Relaxed crystal structures

NiW2O6 (Fm-3m), relaxed in r2SCAN+U:
{"group": "Fm-3m", "cell": {"a": 7.66}, "sites": [["Ni", "4a", 0, 0, 0], ["W", "8c", 0.25, 0.25, 0.25], ["O", "24d", 0, 0.25, 0.25]]}

NiW2O6 (Pbcn), relaxed in r2SCAN+U:
{"group": "Pbcn", "cell": {"a": 13.847, "b": 5.616, "c": 5.102}, "sites": [["Ni", "4c", 0, 0.1584, 0.25], ["W", "8d", 0.1596, 0.3329, 0.7676], ["O", "8d", 0.0947, 0.3888, 0.4229], ["O", "8d", 0.0788, 0.1207, 0.9052], ["O", "8d", 0.2563, 0.1148, 0.5849]]}

NiW2O6 (P1), relaxed in r2SCAN+U:
{"group": "P1", "cell": {"a": 5.058, "b": 5.162, "c": 5.449, "alpha": 62.62, "beta": 62.89, "gamma": 60.71}, "sites": [["Ni", "1a", 0, 0, 0], ["W", "1a", 0.2113, 0.2078, 0.3969], ["W", "1a", 0.7153, 0.689, 0.9058], ["O", "1a", 0.0387, 0.844, 0.6729], ["O", "1a", 0.3177, 0.5813, 0.1592], ["O", "1a", 0.4262, 0.0396, 0.6768], ["O", "1a", 0.5792, 0.9491, 0.1635], ["O", "1a", 0.8493, 0.4251, 0.6783], ["O", "1a", 0.9536, 0.3049, 0.1646]]}

NiTa2O6 (R3), relaxed in r2SCAN+U:
{"group": "R3", "cell": {"a": 5.18, "c": 13.945}, "sites": [["Ni", "3a", 0, 0, 0], ["Ta", "3a", 0, 0, 0.205], ["Ta", "3a", 0, 0, 0.7005], ["O", "9b", 0.0296, 0.6962, 0.2741], ["O", "9b", 0.0803, 0.3469, 0.7699]]}

NiW2O6 (Pnnm), relaxed in r2SCAN+U:
{"group": "Pnnm", "cell": {"a": 13.849, "b": 4.59, "c": 3.139}, "sites": [["Ni", "2a", 0, 0, 0], ["W", "4g", 0.341, 0.0079, 0], ["O", "4g", 0.1066, 0.2969, 0], ["O", "4g", 0.4315, 0.2872, 0], ["O", "4g", 0.2349, 0.681, 0]]}

NiW2O6 (C2/m), relaxed in r2SCAN+U:
{"group": "C2/m", "cell": {"a": 14.136, "b": 3.117, "c": 4.823, "beta": 94.18}, "sites": [["Ni", "2a", 0, 0, 0], ["W", "4i", 0.6497, 0, 0.5406], ["O", "4i", 0.1001, 0, 0.3186], ["O", "4i", 0.569, 0, 0.8105], ["O", "4i", 0.2305, 0, 0.6944]]}

NiW2O6 (P21/c), relaxed in r2SCAN:
{"group": "P2_1/c", "cell": {"a": 5.739, "b": 14.3, "c": 5.54, "beta": 121.31}, "sites": [["Ni", "4e", 0.2559, 0.0023, 0.0189], ["W", "4e", 0.2423, 0.3432, 0.0263], ["W", "4e", 0.7747, 0.3406, 1.0128], ["O", "4e", 0.8855, 0.0984, 0.2687], ["O", "4e", 0.401, 0.1054, 0.3072], ["O", "4e", 0.1034, 0.2404, 0.7115], ["O", "4e", 0.5982, 0.233, 0.6934], ["O", "4e", 0.3895, 0.4321, 0.2897], ["O", "4e", 0.8953, 0.4294, 0.2797]]}

NiTa2O6 (Pnnm), relaxed in r2SCAN+U:
{"group": "Pnnm", "cell": {"a": 14.219, "b": 4.708, "c": 3.065}, "sites": [["Ni", "2a", 0, 0, 0], ["Ta", "4g", 0.3425, 0.0178, 0], ["O", "4g", 0.106, 0.3059, 0], ["O", "4g", 0.4335, 0.2937, 0], ["O", "4g", 0.2319, 0.6931, 0]]}

NiW2O6 (P21/c), relaxed in HSE06:
{"group": "P2_1/c", "cell": {"a": 5.729, "b": 14.333, "c": 5.549, "beta": 121.19}, "sites": [["Ni", "4e", 0.2564, 0.0028, 0.0199], ["W", "4e", 0.2416, 0.3427, 0.0264], ["W", "4e", 0.7754, 0.3401, 0.0125], ["O", "4e", 0.8868, 0.0989, 0.2709], ["O", "4e", 0.4018, 0.1064, 0.3093], ["O", "4e", 0.1015, 0.2406, 0.7088], ["O", "4e", 0.5965, 0.2331, 0.6896], ["O", "4e", 0.3882, 0.4306, 0.2871], ["O", "4e", 0.8937, 0.4279, 0.2765]]}
